Relaxed crystal structures

Cd2Si2As3P (C2), relaxed in r2SCAN+rVV10:
{"group": "C2", "cell": {"a": 12.194, "b": 5.86, "c": 5.823, "beta": 117.98}, "sites": [["Cd", "4c", 0.1211, 0, 0.8621], ["Si", "4c", 0.123, 0.5125, 0.3781], ["As", "2a", 0, 0.2993, 0], ["As", "4c", 0.2494, 0.7606, 0.288], ["P", "2b", 0, 0.7112, 0.5]]}

Cd2Si2AsP3 (P-4), relaxed in r2SCAN+rVV10:
{"group": "P-4", "cell": {"a": 8.113, "c": 10.539}, "sites": [["Cd", "1a", 0, 0, 0], ["Cd", "1c", 0.5, 0.5, 0], ["Cd", "2g", 0, 0.5, 0.504], ["Cd", "4h", 0.25, 0.2581, 0.2572], ["Si", "1b", 0, 0, 0.5], ["Si", "1d", 0.5, 0.5, 0.5], ["Si", "2g", 0, 0.5, 0.0063], ["Si", "4h", 0.249, 0.7452, 0.2546], ["As", "4h", 0.2714, 0.9815, 0.1285], ["P", "4h", 0.7715, 0.4774, 0.1272], ["P", "4h", 0.7712, 0.9769, 0.6215], ["P", "4h", 0.2751, 0.4756, 0.6231]]}
